Relaxed structures from a DFT study of these cases:
- Hf on Ga's site near the interface of amorphous HfO2 on amorphous InGa3Zn2O8
- Hf on Ga's site with added H near the interface of amorphous HfO2 on amorphous InGa3Zn2O8

They can include metastable forms and reference structures, such as a clean host or a free molecule. Learned potentials proposed many of the starting structures, and made any amorphous part.

A periodic cell (Ga30Hf40In10O160Zn20), relaxed in r2SCAN:
260
Lattice="11 0 0 0 11 0 0 0 25.96" pbc="T T T"
Ga 0.904 4.819 0.205
O 0.66 1.3 0.358
Ga 1.849 9.319 0.555
O 4.549 5.722 0.731
O 4.314 10.968 0.656
O 0.633 7.964 0.782
O 3.498 8.443 0.912
Zn 4.789 1.868 0.998
O 10.298 5.795 0.951
In 9.745 2.437 1.083
O 7.705 9.961 1.329
Zn 7.295 0.847 1.724
O 1.862 5.482 1.687
O 7.201 5.849 1.71
Zn 7.11 7.956 1.795
In 9.796 9.83 1.832
O 1.036 10.329 1.918
Ga 1.405 1.274 2.122
O 6.254 2.59 2.127
Zn 5.762 4.548 2.146
Ga 4.526 9.761 2.103
O 3.164 2.003 2.167
Ga 0.528 6.746 2.274
O 9.083 7.785 2.297
O 0.596 3.02 2.361
O 9.351 0.867 2.47
Ga 8.911 5.585 2.532
In 3.488 6.761 2.455
O 8.901 3.704 2.553
Zn 2.653 3.817 2.69
O 5.26 8.067 2.86
O 5.764 0.048 2.996
O 1.712 7.842 3.161
O 4.248 4.9 3.362
O 3.335 10.147 3.462
O 10.595 5.778 3.558
Zn 4.041 0.984 3.711
Zn 7.591 2.809 3.651
Ga 1.494 9.652 3.728
Ga 0.172 4.049 3.881
O 1.164 0.745 4.044
O 10.306 9.652 3.979
O 8.161 6.08 4.253
In 10.072 0.799 4.524
O 1.907 4.266 4.533
In 9.067 7.96 4.467
Ga 6.743 10.658 4.488
Ga 5.469 7.882 4.722
O 7.117 8.895 4.674
O 3.501 6.916 4.848
O 7.991 1.015 4.914
O 10.245 2.959 5.026
O 6.523 3.638 4.969
Ga 3.455 5.069 5.133
O 3.659 1.973 5.248
Ga 7.219 5.2 5.527
O 1.615 9.321 5.587
O 5.927 6.467 5.763
O 5.871 0.227 5.999
In 1.877 1.258 6.005
Zn 5.041 2.943 6.104
Ga 2.777 8.042 6.098
O 4.578 8.704 6.332
O 9.705 7.936 6.437
O 10.826 0.313 6.559
Zn 0.014 9.313 6.695
Ga 7.432 1.151 6.793
Ga 10.388 3.435 6.812
O 4.024 4.565 6.811
O 10.629 5.226 7.102
Ga 4.736 10.384 7.131
O 8.034 5.137 7.19
O 1.017 2.674 7.292
O 3.024 0.031 7.386
O 9.042 2.27 7.452
O 6.256 2.394 7.479
Ga 9.174 6.574 7.543
Zn 5.66 7.252 7.457
O 2.057 7.44 7.679
O 8.297 10.709 7.726
Zn 1.027 5.818 8.148
Ga 9.87 0.659 8.176
O 7.413 7.595 8.306
In 7.703 3.613 8.716
Ga 4.245 4.713 8.72
O 0.385 9.77 8.672
O 5.739 10.292 8.654
Ga 7.447 9.403 8.828
Zn 1.852 2.64 8.934
O 4.549 6.728 8.939
Ga 2.169 10.35 8.876
O 3.784 2.933 9.143
Zn 5.388 1.688 9.173
O 10.184 6.934 9.159
O 6.016 4.684 9.407
Ga 2.834 7.425 9.43
O 2.385 5.505 9.558
O 3.406 9.206 9.612
O 7.22 1.848 9.717
O 9.529 3.998 9.737
O 1.92 0.785 9.948
O 9.926 0.983 10.005
Ga 10.698 8.638 10.012
In 6.373 6.613 10.223
O 8.912 9.262 10.162
Ga 9.681 5.676 10.437
O 1.321 7.82 10.623
O 6.434 8.818 10.55
Ga 4.862 9.941 10.609
O 4.763 0.763 10.747
O 1.367 3.192 10.706
Ga 8.295 1.273 10.977
Zn 0.473 0.29 11.069
In 3.238 2.03 11.277
O 8.085 5.969 11.259
Ga 1.934 4.92 11.369
In 10.512 3.08 11.649
O 0.019 5.313 11.651
Ga 7.874 9.237 11.706
O 3.561 4.051 11.777
O 10.995 9.538 11.896
O 5.209 6.554 11.976
O 7.598 0.031 12.198
O 8.573 2.588 12.202
O 4.563 9.471 12.387
Zn 7.9 4.428 12.483
Ga 1.099 8.031 12.512
Ga 4.844 4.931 12.646
O 10.921 1.198 12.672
O 2.111 6.319 12.814
O 2.659 1.025 13.005
Zn 5.675 8.072 13.138
O 6.226 3.847 13.18
O 7.629 8.257 13.175
O 1.023 3.644 13.317
Zn 10.269 10.505 13.441
O 10.6 7.378 13.477
Zn 3.356 10.289 13.55
O 9.333 4.601 13.793
Hf 0.191 5.464 13.867
O 2.076 8.632 14.045
Hf 7.101 0.795 14.152
Hf 1.271 1.879 14.204
Zn 8.936 7.54 14.412
O 4.312 5.165 14.482
O 8.747 10.706 14.634
Hf 3.172 6.891 14.677
O 5.353 1.838 14.902
O 4.965 7.869 14.937
Hf 5.666 3.856 15.206
O 0.419 10.967 15.151
O 10.533 2.417 15.274
O 1.676 5.665 15.315
O 6.118 10.472 15.294
O 7.994 2.116 15.372
O 3.163 10.559 15.473
O 2.488 2.501 15.667
O 7.23 4.972 15.713
Hf 9.161 3.986 15.778
O 10.195 5.768 15.761
Hf 9.649 0.846 16.069
O 8.057 7.881 16.064
Hf 1.501 9.483 16.156
Hf 4.62 0.591 16.369
Hf 6.201 8.684 16.41
O 2.687 7.669 16.572
O 0.01 8.06 16.71
O 0.164 3.915 17.149
Hf 0.767 6.166 17.07
O 5.336 3.899 17.189
Hf 1.989 3.047 17.455
O 10.076 10.341 17.461
O 5.521 7.136 17.593
O 4.83 9.732 17.621
O 6.097 1.115 17.701
O 8.53 4.239 17.706
Hf 6.885 5.512 17.831
Hf 9.166 8.432 17.75
O 3.597 1.73 17.948
O 9.491 1.796 17.885
O 2.163 10.025 17.906
O 2.348 4.959 18.033
O 7.451 9.561 17.96
Hf 3.677 8.059 18.408
O 1.069 1.595 18.562
O 8.268 6.782 18.662
Hf 5.372 2.737 18.887
Hf 10.105 3.583 18.895
O 10.815 5.717 18.896
O 1.707 7.518 19.027
Hf 10.239 0.389 19.192
Hf 6.605 10.94 19.32
Hf 2.764 0.377 19.389
O 6.204 4.649 19.509
O 10.17 8.384 19.55
O 3.902 6.453 19.712
O 7.048 2.028 19.863
Hf 1.841 5.627 19.949
O 4.746 0.881 20.041
O 3.433 9.397 20.056
O 8.523 10.758 20.127
O 0.894 3.809 20.202
O 0.869 10.7 20.226
O 8.933 4.475 20.274
O 9.971 2.032 20.448
O 4.224 3.399 20.447
Hf 9.502 6.448 20.432
Hf 0.96 8.712 20.567
O 6.255 9.731 20.982
O 2.433 1.547 21.124
Hf 4.786 5.291 21.205
Hf 7.659 3.269 21.321
O 0.441 6.725 21.291
O 8.12 7.652 21.319
Hf 0.635 2.273 21.529
O 2.707 5.55 21.77
Hf 8.22 9.59 21.836
Hf 4.455 9.005 21.874
Hf 4.262 1.976 22.036
O 6.673 4.881 22.037
O 5.365 7.151 22.032
O 10.357 9.412 21.969
O 2.355 8.388 22.122
O 6.268 2.118 22.515
O 9.178 5.671 22.453
O 4.269 10.923 22.526
O 4.285 3.946 22.92
O 8.736 2.804 22.961
Hf 7.303 6.652 22.959
O 0.51 3.471 23.104
Hf 1.687 6.726 23.104
O 0.497 0.911 23.217
O 7.305 8.675 23.511
O 8.764 10.732 23.509
Hf 10.754 10.128 23.782
Hf 9.683 4.378 23.901
O 3.207 1.679 24.018
O 0.38 8.166 23.976
O 4.333 8.888 24.018
Hf 7.138 2.173 24.419
O 3.16 6.34 24.412
O 0.36 5.758 24.521
O 5.85 5.936 24.478
Hf 3.96 10.822 24.561
O 6.109 0.275 24.674
Hf 1.305 2.169 24.662
O 8.549 6.475 24.724
Hf 4.19 4.462 24.811
O 1.945 10.246 24.941
O 8.082 3.873 25.115
Hf 7.554 9.955 25.163
O 5.457 2.968 25.402
Hf 10.235 7.329 25.413
Hf 4.697 7.429 25.377
O 10.72 3.467 25.52
O 2.372 3.799 25.477
O 9.667 9.387 25.539
Zn 7.237 5.438 25.825
O 8.245 1.223 25.872
O 6.356 8.362 25.956

A periodic cell (Ga29HHf41In10O160Zn20, charge +2), relaxed in r2SCAN:
261
Lattice="11 0 0 0 11 0 0 0 25.96" pbc="T T T"
O 6.348 8.384 0.002
Ga 0.906 4.917 0.151
O 0.668 1.436 0.473
Ga 1.849 9.396 0.553
O 4.389 10.949 0.639
O 4.566 5.749 0.755
O 0.547 8.112 0.839
Zn 4.875 1.848 0.941
O 10.319 5.87 0.938
O 3.47 8.461 0.905
In 9.761 2.434 1.071
O 7.763 9.944 1.338
O 1.875 5.595 1.626
O 7.248 5.849 1.726
Zn 7.355 0.835 1.757
Zn 7.159 7.956 1.785
In 9.835 9.799 1.877
O 1.066 10.387 1.947
Zn 5.751 4.568 2.031
O 3.245 1.969 2.097
O 6.262 2.62 2.14
Ga 4.569 9.767 2.091
Ga 1.464 1.313 2.194
Zn 2.722 3.847 2.285
Ga 0.52 6.812 2.276
In 3.504 6.799 2.439
O 9.11 7.764 2.387
O 9.401 0.869 2.494
O 8.96 3.698 2.523
O 0.868 3.137 2.598
Ga 8.974 5.577 2.552
O 5.319 8.082 2.813
O 5.838 0.047 2.988
O 1.728 7.864 3.198
O 4.161 4.759 3.298
O 3.39 10.175 3.46
Zn 7.589 2.919 3.602
O 10.672 5.777 3.571
Zn 4.136 1.028 3.663
Ga 1.542 9.681 3.721
O 1.189 0.723 4.076
Ga 0.391 4.15 4.088
O 10.322 9.63 4.052
O 8.253 6.004 4.316
In 10.1 0.798 4.543
Ga 6.784 10.601 4.483
In 9.12 7.9 4.558
O 3.656 6.888 4.705
Ga 5.539 7.809 4.668
O 7.157 8.839 4.721
O 8.047 0.914 4.986
O 10.364 2.96 5.085
O 6.701 3.547 5.129
Ga 3.654 5.012 5.093
O 3.675 2.023 5.188
O 1.821 4.685 5.21
Ga 7.345 5.167 5.634
O 1.672 9.336 5.589
O 5.929 6.331 5.687
O 5.829 0.226 5.943
Ga 2.808 7.979 5.923
In 1.957 1.169 5.983
Zn 5.144 2.797 6.112
O 4.594 8.655 6.27
O 9.816 7.767 6.538
O 10.829 0.273 6.609
Zn 0.031 9.254 6.644
Ga 7.424 1.035 6.786
O 4.136 4.42 6.81
Ga 10.493 3.269 6.891
Ga 4.72 10.322 7.074
Zn 1.652 5.181 7.168
O 1.205 2.622 7.294
O 8.111 5.17 7.339
Zn 5.619 7.205 7.347
O 2.117 7.144 7.401
O 3.015 10.974 7.403
O 10.754 4.984 7.46
O 9.123 2.243 7.624
O 6.329 2.282 7.583
Ga 9.522 6.382 7.729
O 8.251 10.678 7.8
Ga 9.869 0.529 8.224
O 7.163 7.652 8.362
O 5.687 10.418 8.611
In 7.716 3.543 8.682
Ga 4.311 4.467 8.722
O 0.361 9.652 8.672
O 4.534 6.498 8.785
Ga 2.167 10.136 8.834
Zn 1.956 2.182 8.941
Ga 7.293 9.395 8.919
Zn 5.472 1.358 9.239
O 3.871 2.651 9.236
O 2.479 5.128 9.185
Ga 2.804 7.145 9.157
O 9.963 6.894 9.492
O 3.42 8.956 9.451
O 6.035 4.516 9.613
O 2.132 0.491 10.045
Ga 10.502 8.645 10.01
O 9.914 0.858 10.06
O 7.191 1.894 10.051
In 6.196 6.628 10.114
O 8.74 9.337 10.205
O 8.825 4.084 10.493
O 1.4 7.576 10.472
O 0.979 2.761 10.565
O 6.222 8.843 10.628
H 1.017 6.677 10.694
Ga 1.84 4.358 10.759
Ga 4.601 9.735 10.776
O 4.942 0.532 11.006
Ga 8.281 0.771 10.996
Zn 0.583 0.351 11.126
Hf 9.5 5.823 11.312
O 7.855 6.852 11.338
In 3.419 1.828 11.366
O 0.503 5.361 11.378
Zn 7.111 3.362 11.488
O 3.352 3.904 11.703
O 0.043 9.468 11.75
O 4.962 6.562 11.818
Ga 7.724 8.716 11.805
In 10.224 2.895 11.95
O 7.866 10.55 12.337
O 4.068 9.162 12.435
O 8.215 1.998 12.506
Ga 4.536 4.99 12.544
Ga 1.043 8.092 12.61
O 10.818 1.04 12.746
O 10.408 7.108 12.832
O 5.975 3.874 12.876
O 2.584 0.908 12.992
O 2.13 6.565 13.023
O 9.549 4.6 13.052
Zn 5.453 7.933 13.155
Zn 9.81 10.429 13.179
O 0.993 3.501 13.262
O 7.371 8.146 13.552
Hf 0.474 5.392 13.665
Zn 3.227 10.191 13.732
Hf 7.178 0.898 14.108
Hf 1.269 1.763 14.255
O 1.736 8.705 14.288
O 4.318 5.267 14.419
Zn 8.373 6.838 14.59
O 5.391 1.959 14.791
Hf 3.088 6.972 14.811
O 8.703 10.73 14.781
Hf 5.775 3.968 14.988
O 4.819 7.989 15.003
O 10.508 2.478 15.211
O 7.436 5.072 15.181
O 6.003 10.574 15.239
O 0.417 0.106 15.276
O 1.69 5.556 15.347
O 10.147 5.789 15.337
O 7.994 2.226 15.366
O 2.51 2.505 15.623
O 3.064 10.629 15.587
Hf 9.178 4.013 15.727
Hf 9.668 0.893 16.095
Hf 4.595 0.739 16.276
Hf 1.29 9.565 16.292
O 7.818 7.599 16.355
Hf 6.146 8.836 16.391
O 2.496 7.695 16.664
O 10.829 8.025 16.699
O 5.572 4.085 16.993
Hf 0.671 6.178 16.998
O 0.067 4.045 17.065
Hf 1.942 3.125 17.383
O 8.499 4.429 17.54
O 10.219 10.384 17.479
O 6.052 1.274 17.631
O 5.396 7.306 17.607
O 4.85 9.899 17.666
Hf 6.855 5.793 17.776
Hf 9.102 8.494 17.802
O 7.49 9.761 17.828
O 3.59 1.938 17.939
O 9.447 1.879 17.887
O 2.26 5.022 18.026
O 2.16 10.067 17.986
Hf 3.597 8.217 18.429
O 1.043 1.714 18.51
Hf 5.395 2.938 18.766
O 8.206 6.909 18.811
Hf 10.056 3.689 18.877
O 10.753 5.82 18.855
O 1.641 7.648 19.093
Hf 6.534 0.066 19.247
Hf 10.188 0.476 19.221
Hf 2.758 0.507 19.37
O 6.082 4.923 19.374
O 10.115 8.495 19.576
O 3.82 6.586 19.706
O 7.008 2.196 19.802
Hf 1.791 5.748 19.933
O 4.736 0.982 20.003
O 3.417 9.534 20.088
O 8.456 10.863 20.104
O 0.79 3.924 20.209
O 8.837 4.564 20.178
O 0.837 10.848 20.248
O 9.932 2.139 20.447
O 4.288 3.489 20.399
Hf 9.476 6.515 20.461
Hf 0.917 8.836 20.597
O 6.226 9.798 20.914
O 2.431 1.679 21.107
Hf 4.769 5.393 21.133
Hf 7.689 3.314 21.338
O 0.408 6.817 21.31
O 8.134 7.724 21.38
Hf 0.621 2.361 21.532
O 2.68 5.607 21.743
Hf 8.15 9.677 21.823
Hf 4.449 9.088 21.861
Hf 4.291 2.059 21.981
O 6.661 4.941 21.956
O 5.349 7.218 22.03
O 10.311 9.505 21.969
O 2.348 8.468 22.113
O 9.139 5.652 22.431
O 4.288 0.006 22.519
O 6.298 2.177 22.503
O 4.285 4.004 22.876
O 8.779 2.82 22.963
Hf 7.267 6.698 22.951
O 0.552 3.521 23.137
Hf 1.703 6.803 23.081
O 0.471 0.986 23.243
O 7.226 8.748 23.493
O 8.706 10.81 23.5
Hf 10.703 10.204 23.772
Hf 9.702 4.411 23.892
O 3.222 1.766 24.028
O 0.417 8.263 23.989
O 4.297 8.951 24.025
Hf 7.174 2.2 24.41
O 3.159 6.364 24.409
O 0.356 5.834 24.487
O 5.843 5.967 24.482
Hf 3.977 10.898 24.551
O 6.121 0.338 24.677
Hf 1.328 2.197 24.695
O 8.545 6.579 24.703
Hf 4.205 4.487 24.762
O 1.945 10.4 24.986
O 8.089 3.935 25.08
Hf 7.536 9.972 25.162
O 5.489 3.018 25.39
Hf 10.241 7.401 25.387
Hf 4.68 7.479 25.359
O 10.733 3.531 25.54
O 2.394 3.845 25.537
O 9.634 9.435 25.495
Zn 7.273 5.506 25.817
O 8.252 1.273 25.909

A periodic cell (Ga29HHf41In10O160Zn20, charge +2), relaxed in r2SCAN:
261
Lattice="11 0 0 0 11 0 0 0 25.96" pbc="T T T"
Ga 0.856 4.855 0.208
O 0.595 1.338 0.379
Ga 1.801 9.334 0.545
O 4.276 10.995 0.666
O 4.481 5.746 0.76
O 0.609 7.958 0.755
O 3.447 8.457 0.95
Zn 4.715 1.908 0.966
O 10.233 5.808 0.981
In 9.691 2.44 1.073
O 7.64 9.971 1.325
Zn 7.207 0.856 1.687
O 1.789 5.492 1.736
O 7.153 5.852 1.666
Zn 7.093 7.957 1.749
In 9.736 9.848 1.812
O 0.969 10.344 1.908
Ga 1.363 1.289 2.114
O 6.176 2.618 2.123
Zn 5.65 4.587 2.074
Ga 4.479 9.772 2.098
O 3.116 2.021 2.186
Ga 0.457 6.774 2.27
O 9.085 7.816 2.258
O 0.55 3.026 2.408
O 9.302 0.862 2.471
Ga 8.86 5.57 2.462
In 3.425 6.77 2.513
O 8.88 3.697 2.591
Zn 2.579 3.83 2.734
O 5.242 8.082 2.86
O 5.74 0.049 3.022
O 1.622 7.867 3.192
O 4.182 4.866 3.404
O 3.284 10.162 3.455
Zn 7.489 2.83 3.608
O 10.527 5.819 3.61
Zn 4.024 1.004 3.683
Ga 1.437 9.677 3.702
Ga 0.114 4.069 3.895
O 10.3 9.621 4.023
O 1.118 0.744 4.051
O 8.043 6.131 4.147
In 9.17 7.861 4.439
In 10.041 0.813 4.478
Ga 6.775 10.668 4.471
O 1.823 4.242 4.65
Ga 5.638 7.91 4.653
O 7.237 8.915 4.666
O 7.992 1.046 4.924
O 3.344 6.855 4.854
O 10.216 2.985 5.088
O 6.528 3.559 5.064
Ga 3.403 5.045 5.196
O 3.656 1.854 5.314
Ga 7.186 5.194 5.429
O 5.817 6.403 5.645
O 1.619 9.436 5.616
O 5.921 0.219 6.011
In 1.891 1.052 6.014
Ga 2.793 8.115 6.013
Zn 4.996 2.903 6.135
O 4.593 8.734 6.204
O 10.624 0.236 6.516
O 9.954 7.603 6.458
Zn 10.939 9.329 6.626
Ga 7.452 1.182 6.761
Ga 10.483 3.242 6.859
O 4.003 4.493 6.884
O 8.093 5.168 7.03
Ga 4.744 10.375 7.082
Zn 0.466 6.522 7.347
Zn 5.497 7.229 7.312
O 0.946 2.266 7.434
O 3.054 10.98 7.475
O 9.013 2.332 7.622
O 6.244 2.35 7.556
O 2.114 7.413 7.61
O 10.745 4.774 7.837
Ga 8.727 6.784 7.83
O 7.28 7.921 7.816
O 8.236 10.819 7.841
Ga 9.89 0.641 8.211
In 7.538 3.739 8.591
O 0.415 9.85 8.689
O 5.672 10.334 8.661
Ga 4.086 4.616 8.816
O 4.583 6.689 8.843
Ga 7.373 9.464 8.797
O 10.377 7.057 9.005
Ga 2.202 10.365 8.979
Zn 1.755 2.646 9.078
Zn 5.443 1.501 9.152
O 3.704 2.781 9.237
Ga 2.822 7.285 9.409
O 8.242 5.853 9.491
O 5.832 4.499 9.621
O 3.352 9.103 9.685
Hf 10.235 5.07 9.824
O 2.592 5.452 9.815
O 7.136 2.087 10.04
Ga 10.726 8.674 9.993
O 1.948 0.817 10.094
O 9.834 0.883 10.06
In 6.305 6.5 10.146
O 8.909 9.135 10.082
O 0.687 3.567 10.432
O 6.463 8.656 10.41
Ga 4.875 9.754 10.636
O 8.982 3.834 10.713
O 1.296 7.76 10.688
O 4.98 0.585 10.802
Ga 8.227 0.973 11.001
Zn 0.413 0.401 11.122
H 0.611 6.648 11.128
In 3.482 1.824 11.277
Zn 7.161 3.439 11.518
Ga 1.897 4.71 11.495
O 0.115 5.785 11.517
Ga 7.923 8.944 11.647
O 5.12 6.56 11.833
O 3.491 3.809 11.882
O 0.075 9.595 11.879
O 7.655 10.662 12.2
In 10.116 3.043 12.299
O 4.673 9.309 12.4
Ga 4.703 4.973 12.548
O 8.213 2.026 12.578
Ga 1.205 8.155 12.596
O 10.971 1.239 12.807
O 2.169 6.332 12.904
O 7.727 7.728 12.943
O 2.819 0.849 12.977
O 6.26 4.118 12.967
O 1.137 3.711 13.131
Zn 5.774 7.899 13.162
Zn 10.41 10.386 13.526
O 10.699 7.511 13.555
Zn 3.648 10.172 13.69
O 9.662 4.384 13.796
Hf 0.292 5.608 13.911
Hf 1.55 1.896 14.101
O 2.21 8.666 14.091
Hf 7.385 0.828 14.152
O 4.351 5.228 14.402
Zn 8.921 7.396 14.493
O 5.708 2.044 14.719
O 8.952 10.703 14.732
Hf 3.239 6.913 14.755
O 5.002 7.923 14.925
Hf 5.846 4.046 15.057
O 0.642 10.947 15.062
O 8.434 2.17 15.342
O 6.122 10.607 15.272
O 1.693 5.628 15.394
O 2.945 2.425 15.478
O 0.236 2.399 15.603
O 7.407 5.112 15.603
O 3.377 10.56 15.564
O 10.133 5.968 15.656
Hf 9.227 4.09 15.863
O 7.993 8.016 16.031
Hf 9.951 0.907 16.108
Hf 4.595 1.032 16.14
Hf 1.6 9.5 16.174
Hf 6.176 8.878 16.46
O 2.733 7.69 16.607
O 0.051 8.144 16.69
O 5.446 3.939 17.017
Hf 1.819 3.054 17.142
O 10.992 4.155 17.128
Hf 0.739 6.251 17.131
O 5.5 7.174 17.526
O 10.171 10.41 17.46
O 5.947 1.199 17.614
O 8.46 4.27 17.715
Hf 9.168 8.517 17.701
Hf 6.862 5.618 17.818
O 9.512 1.85 17.875
O 3.505 1.925 17.874
O 7.521 9.706 17.897
O 2.191 10.111 17.898
O 2.228 4.852 18.032
O 4.975 9.692 17.987
O 1.045 1.78 18.467
Hf 3.698 8.082 18.469
O 8.267 6.87 18.612
Hf 5.281 2.851 18.816
Hf 10.061 3.655 18.939
O 10.766 5.791 18.922
O 1.663 7.518 18.976
Hf 10.062 0.408 19.245
Hf 6.403 10.938 19.237
Hf 2.67 0.535 19.316
O 6.086 4.769 19.43
O 10.146 8.482 19.515
O 3.847 6.47 19.698
O 6.916 2.098 19.797
O 4.617 0.947 19.985
Hf 1.783 5.63 19.952
O 3.236 9.423 20.108
O 8.356 10.815 20.118
O 0.779 10.81 20.152
O 0.736 3.899 20.316
O 8.842 4.548 20.26
O 9.872 2.08 20.449
O 4.185 3.458 20.438
Hf 9.466 6.528 20.438
Hf 0.975 8.796 20.522
O 6.133 9.771 20.959
O 2.343 1.635 21.117
Hf 4.733 5.333 21.209
Hf 7.595 3.274 21.288
O 0.408 6.816 21.264
O 8.042 7.702 21.29
Hf 0.539 2.302 21.561
O 2.649 5.61 21.77
Hf 8.105 9.642 21.81
Hf 4.355 9.055 21.885
O 10.273 9.506 21.917
Hf 4.19 2.022 22.009
O 6.628 4.911 21.997
O 5.294 7.196 22.026
O 2.264 8.457 22.177
O 9.145 5.738 22.447
O 6.208 2.151 22.496
O 4.194 10.976 22.524
O 8.685 2.842 22.934
O 4.22 3.979 22.907
Hf 7.241 6.689 22.937
O 0.457 3.502 23.14
Hf 1.606 6.777 23.1
O 0.426 0.945 23.236
O 7.233 8.701 23.497
O 8.668 10.771 23.499
Hf 10.653 10.161 23.746
Hf 9.627 4.418 23.892
O 0.256 8.196 23.948
O 3.145 1.729 24.027
O 4.275 8.931 24.031
Hf 7.087 2.196 24.396
O 3.083 6.373 24.42
O 0.298 5.8 24.544
O 5.767 5.961 24.465
Hf 3.9 10.869 24.56
O 6.051 0.311 24.674
Hf 1.246 2.203 24.674
O 8.484 6.497 24.717
Hf 4.12 4.489 24.791
O 1.903 10.28 24.953
O 8.029 3.89 25.098
Hf 7.479 9.969 25.15
O 5.404 3.007 25.393
Hf 10.16 7.366 25.416
Hf 4.619 7.456 25.377
O 10.657 3.508 25.535
O 2.316 3.829 25.5
O 9.594 9.42 25.535
Zn 7.158 5.449 25.78
O 8.182 1.257 25.885
O 6.294 8.373 25.944
